Relaxed point defects in Ba2CuRuO6 (P4/mmm)

Each is one defect in a periodic cell, named by the atoms that it adds and removes. Nearby atoms may have rearranged, and its site needn't be the most stable one. Unless it was free, the lattice is the bulk crystal's, which may come from another functional.

One O vacancy (Ba16Cu8O47Ru8), relaxed in r2SCAN:
79
Lattice="-7.7383 7.7383 0 7.7383 0 8.7649 15.4765 15.4765 17.5298" pbc="T T T"
O 0 3.866 2.373
O -3.859 7.734 2.457
Ru 0 3.869 4.35
O 1.934 3.873 4.348
O 3.869 1.935 4.382
O 0 5.804 4.382
O -1.934 7.734 4.417
Ru 0 7.739 4.415
O 3.859 3.873 6.308
O 0 7.741 6.392
Ba 5.757 1.935 6.661
Ba 1.943 5.782 6.735
Ba 5.796 5.825 6.735
Ba 1.981 9.673 6.661
O 5.887 3.742 8.765
Cu 3.899 3.867 8.765
Cu 7.738 4.082 8.765
O 3.869 5.804 8.765
O 7.738 5.944 8.765
Cu 3.839 7.74 8.765
O 5.778 7.769 8.765
O 1.851 7.865 8.765
O 3.818 9.673 8.765
O 1.851 11.481 8.765
Cu 3.839 11.605 8.765
Ba 5.796 5.825 10.795
Ba 5.795 9.673 10.782
Ba 1.942 13.564 10.795
Ba 1.981 9.673 10.869
O 3.88 11.612 11.222
O 3.859 15.472 11.222
O 7.738 7.765 11.268
O 7.738 11.581 11.268
Ru 11.607 3.877 13.147
O 11.607 5.804 13.147
Ru 11.607 7.731 13.147
O 11.607 9.673 13.147
O 7.738 13.542 13.147
O 5.804 15.473 13.113
O 9.672 7.734 13.182
O 7.738 9.673 13.228
O 5.804 11.611 13.182
Ru 7.738 11.607 13.18
O 9.672 11.611 13.182
O 7.738 15.503 15.026
O 11.618 7.734 15.073
O 11.618 11.612 15.073
O 7.738 11.604 15.157
Ba 13.533 9.673 15.512
Ba 13.534 13.52 15.5
Ba 9.681 13.564 15.5
Ba 9.682 17.411 15.512
Cu 15.477 7.793 17.53
O 15.477 9.673 17.53
O 13.517 11.577 17.53
Cu 15.477 11.553 17.53
O 15.477 13.401 17.53
O 11.607 13.542 17.53
Cu 15.477 15.263 17.53
O 9.698 15.507 17.53
Cu 11.638 15.479 17.53
O 13.625 15.603 17.53
O 11.659 17.411 17.53
O 9.698 19.315 17.53
Ba 9.682 17.411 19.547
Ba 13.534 13.52 19.56
Ba 13.495 17.411 19.634
Ba 9.681 21.258 19.56
O 15.477 15.48 19.903
O 11.597 19.35 19.987
O 15.477 17.411 21.832
Ru 19.346 11.615 21.912
O 19.346 13.542 21.912
Ru 15.477 15.477 21.879
O 17.41 15.473 21.878
Ru 19.346 15.469 21.912
O 13.543 19.35 21.878
O 19.335 15.472 23.838
O 15.477 19.319 23.791
